Relaxed structures: P213 RhSi(110) on Pnma GeSe(100)

3 cells of RhSi(110) on 5 of GeSe(100), with [001] along [001]; the film is strained by −2.3% and −4.6% in the plane and +3.5% along its normal. The learned potential PET-MAD placed the film on the substrate, for up to three pairs of terminations. DFT then relaxed up to 6 Å on each side of the interface, with the rest of the substrate held and the rest of the film rigid, and the same atoms of each slab alone.

The interface (50 Ge, 48 Rh, 50 Se and 48 Si atoms), relaxed in r2SCAN+rVV10:
196
Lattice="0 4.5711 0 -18.9272 0 0 0 0 53.76" pbc="T T F"
Ge -16.094 2.819 7.064
Ge -12.308 2.819 7.064
Ge -8.523 2.819 7.064
Ge -4.737 2.819 7.064
Ge -0.952 2.819 7.064
Se -17.984 4.536 7.276
Se -14.198 4.536 7.276
Se -10.413 4.536 7.276
Se -6.628 4.536 7.276
Se -2.842 4.536 7.276
Se -16.09 2.262 9.537
Se -12.305 2.262 9.537
Se -8.519 2.262 9.537
Se -4.734 2.262 9.537
Se -0.948 2.262 9.537
Ge -17.983 0.552 9.753
Ge -14.198 0.552 9.753
Ge -10.412 0.552 9.753
Ge -6.627 0.552 9.753
Ge -2.841 0.552 9.753
Ge -16.088 4.04 12.58
Ge -12.303 4.04 12.58
Ge -8.517 4.04 12.58
Ge -4.732 4.04 12.58
Ge -0.946 4.04 12.58
Se -17.981 2.337 12.848
Se -14.195 2.337 12.848
Se -10.41 2.337 12.848
Se -6.625 2.337 12.848
Se -2.839 2.337 12.848
Se -16.088 0.052 15.077
Se -12.303 0.052 15.077
Se -8.517 0.052 15.077
Se -4.732 0.052 15.077
Se -0.946 0.052 15.077
Ge -17.981 1.754 15.345
Ge -14.195 1.754 15.345
Ge -10.41 1.754 15.345
Ge -6.625 1.754 15.345
Ge -2.839 1.754 15.345
Ge -16.088 2.817 18.033
Ge -12.303 2.817 18.033
Ge -8.517 2.817 18.033
Ge -4.732 2.817 18.033
Ge -0.946 2.817 18.033
Se -17.981 4.519 18.3
Se -14.195 4.519 18.3
Se -10.41 4.519 18.3
Se -6.625 4.519 18.3
Se -2.839 4.519 18.3
Se -16.088 2.234 20.529
Se -12.303 2.234 20.529
Se -8.517 2.234 20.529
Se -4.732 2.234 20.529
Se -0.946 2.234 20.529
Ge -17.981 0.531 20.797
Ge -14.195 0.531 20.797
Ge -10.41 0.531 20.797
Ge -6.625 0.531 20.797
Ge -2.839 0.531 20.797
Ge -16.088 4.04 23.485
Ge -12.303 4.04 23.485
Ge -8.517 4.04 23.485
Ge -4.732 4.04 23.485
Ge -0.946 4.04 23.485
Se -17.981 2.337 23.753
Se -14.195 2.337 23.753
Se -10.41 2.337 23.753
Se -6.625 2.337 23.753
Se -2.839 2.337 23.753
Se -16.088 0.052 25.981
Se -12.303 0.052 25.981
Se -8.517 0.052 25.981
Se -4.732 0.052 25.981
Se -0.946 0.052 25.981
Ge -17.981 1.754 26.249
Ge -14.195 1.754 26.249
Ge -10.41 1.754 26.249
Ge -6.625 1.754 26.249
Ge -2.839 1.754 26.249
Ge -4.722 2.993 28.733
Ge -8.533 2.92 28.819
Ge -15.973 2.98 28.861
Ge -12.292 2.962 28.961
Se -6.625 0.047 29.133
Ge -0.967 2.806 29.079
Se -10.383 0.035 29.177
Se -17.998 4.515 29.227
Se -2.822 4.541 29.274
Se -14.158 0.003 29.391
Se -8.434 2.337 31.341
Se -4.859 2.352 31.349
Se -16.199 2.22 31.465
Se -12.109 2.49 31.559
Ge -6.669 0.55 31.673
Se -1.014 2.262 31.67
Ge -17.967 0.406 31.788
Ge -10.336 0.7 31.806
Ge -3.016 0.668 31.862
Ge -14.097 0.868 32.408
Si -4.299 2.528 33.831
Si -16.776 2.556 33.895
Si -10.704 2.583 33.852
Rh -9.968 0.238 34.285
Rh -3.553 0.201 34.276
Si -1.593 3.423 34.325
Si -7.969 3.498 34.325
Rh -16.259 0.267 34.447
Si -14.289 3.484 34.354
Rh -13.783 1.277 34.977
Rh -7.468 1.266 35.02
Rh -1.136 1.231 35.107
Rh -5.836 3.502 35.323
Rh -18.431 3.473 35.357
Rh -12.184 3.511 35.421
Si -5.275 1.143 35.911
Si -17.904 1.144 36.02
Si -11.596 1.169 35.957
Rh -9.642 2.621 36.083
Rh -3.332 2.592 36.089
Rh -15.924 2.585 36.162
Si -8.991 0.333 36.64
Si -15.27 0.312 36.697
Si -2.688 0.302 36.666
Si -13.682 2.601 37.136
Si -7.371 2.591 37.094
Si -1.065 2.586 37.122
Rh -6.761 0.295 37.736
Si -4.812 3.464 37.741
Rh -13.073 0.32 37.753
Rh -0.46 0.277 37.779
Si -17.429 3.466 37.772
Si -11.114 3.478 37.762
Rh -16.845 1.197 38.436
Rh -10.528 1.209 38.409
Rh -4.223 1.199 38.403
Rh -8.942 3.488 38.821
Rh -2.64 3.476 38.833
Rh -15.256 3.484 38.855
Si -14.681 1.165 39.498
Si -8.372 1.165 39.498
Si -2.063 1.165 39.498
Rh -12.716 2.582 39.467
Rh -6.407 2.582 39.467
Rh -0.098 2.582 39.467
Si -18.432 0.303 40.093
Si -12.123 0.303 40.093
Si -5.814 0.303 40.093
Si -16.835 2.591 40.554
Si -10.526 2.591 40.554
Si -4.217 2.591 40.554
Si -14.271 3.444 41.15
Si -7.961 3.444 41.15
Si -1.652 3.444 41.15
Rh -16.238 0.301 41.178
Rh -9.929 0.301 41.178
Rh -3.619 0.301 41.178
Rh -13.696 1.19 41.802
Rh -7.387 1.19 41.802
Rh -1.078 1.19 41.802
Rh -18.417 3.477 42.18
Rh -12.108 3.477 42.18
Rh -5.799 3.477 42.18
Si -17.821 1.183 42.879
Si -11.512 1.183 42.879
Si -5.203 1.183 42.879
Rh -15.877 2.583 42.862
Rh -9.568 2.583 42.862
Rh -3.259 2.583 42.862
Si -15.288 0.314 43.513
Si -8.979 0.314 43.513
Si -2.67 0.314 43.513
Si -13.653 2.612 43.934
Si -7.345 2.612 43.934
Si -1.035 2.612 43.934
Rh -13.017 0.319 44.468
Rh -6.708 0.319 44.468
Rh -0.399 0.319 44.468
Si -17.371 3.449 44.687
Si -11.062 3.449 44.687
Si -4.753 3.449 44.687
Rh -16.82 1.21 45.278
Rh -10.511 1.21 45.278
Rh -4.202 1.21 45.278
Rh -15.186 3.538 45.533
Rh -8.877 3.538 45.533
Rh -2.568 3.538 45.533
Si -14.677 1.204 46.217
Si -8.367 1.204 46.217
Si -2.058 1.204 46.217
Rh -12.734 2.542 46.215
Rh -6.425 2.542 46.215
Rh -0.116 2.542 46.215
Si -18.463 0.263 46.756
Si -12.155 0.263 46.756
Si -5.845 0.263 46.756

The strained slab of P213 RhSi(110) alone (48 Rh and 48 Si atoms), relaxed in r2SCAN+rVV10:
96
Lattice="0 4.5711 0 -18.9272 0 0 0 0 25.92" pbc="T T F"
Si -16.753 2.547 6.465
Si -10.444 2.547 6.465
Si -4.135 2.547 6.465
Si -14.255 3.491 6.949
Si -7.946 3.491 6.949
Si -1.637 3.491 6.949
Rh -16.223 0.253 7.034
Rh -9.914 0.253 7.034
Rh -3.605 0.253 7.034
Rh -13.763 1.27 7.72
Rh -7.454 1.27 7.72
Rh -1.145 1.27 7.72
Rh -18.436 3.488 7.971
Rh -12.127 3.488 7.971
Rh -5.818 3.488 7.971
Si -17.884 1.147 8.575
Si -11.575 1.147 8.574
Si -5.265 1.147 8.575
Rh -15.927 2.594 8.759
Rh -9.618 2.594 8.759
Rh -3.309 2.594 8.759
Si -15.287 0.305 9.299
Si -8.977 0.305 9.299
Si -2.668 0.305 9.299
Si -13.655 2.588 9.749
Si -7.346 2.588 9.749
Si -1.036 2.588 9.749
Rh -13.062 0.281 10.401
Rh -6.753 0.281 10.401
Rh -0.444 0.281 10.401
Si -17.418 3.458 10.383
Si -11.109 3.458 10.383
Si -4.8 3.458 10.383
Rh -16.833 1.19 11.053
Rh -10.524 1.19 11.053
Rh -4.215 1.19 11.053
Rh -15.241 3.471 11.474
Rh -8.932 3.471 11.474
Rh -2.623 3.471 11.474
Si -14.673 1.153 12.135
Si -8.364 1.153 12.135
Si -2.054 1.153 12.135
Rh -12.708 2.57 12.103
Rh -6.399 2.57 12.103
Rh -0.09 2.57 12.103
Si -18.424 0.291 12.729
Si -12.115 0.291 12.729
Si -5.806 0.291 12.729
Si -16.827 2.578 13.19
Si -10.518 2.578 13.19
Si -4.209 2.578 13.19
Rh -16.229 0.289 13.814
Rh -9.92 0.289 13.814
Rh -3.611 0.289 13.814
Si -14.262 3.432 13.786
Si -7.953 3.432 13.786
Si -1.644 3.432 13.786
Rh -13.688 1.177 14.438
Rh -7.379 1.177 14.438
Rh -1.07 1.177 14.438
Rh -18.409 3.465 14.817
Rh -12.1 3.465 14.817
Rh -5.79 3.465 14.817
Si -17.813 1.171 15.515
Si -11.504 1.171 15.515
Si -5.195 1.171 15.515
Rh -15.869 2.571 15.498
Rh -9.56 2.571 15.498
Rh -3.251 2.571 15.498
Si -15.28 0.302 16.149
Si -8.971 0.302 16.149
Si -2.661 0.302 16.149
Si -13.645 2.6 16.57
Si -7.336 2.6 16.57
Si -1.027 2.6 16.57
Rh -13.009 0.307 17.104
Rh -6.7 0.307 17.104
Rh -0.391 0.307 17.104
Si -17.363 3.436 17.323
Si -11.054 3.436 17.323
Si -4.745 3.436 17.323
Rh -16.811 1.197 17.915
Rh -10.502 1.197 17.915
Rh -4.193 1.197 17.915
Rh -15.178 3.525 18.169
Rh -8.868 3.525 18.169
Rh -2.559 3.525 18.169
Si -14.668 1.192 18.853
Si -8.359 1.192 18.853
Si -2.05 1.192 18.853
Rh -12.726 2.529 18.851
Rh -6.417 2.529 18.851
Rh -0.108 2.529 18.851
Si -18.455 0.251 19.392
Si -12.146 0.251 19.392
Si -5.837 0.251 19.392
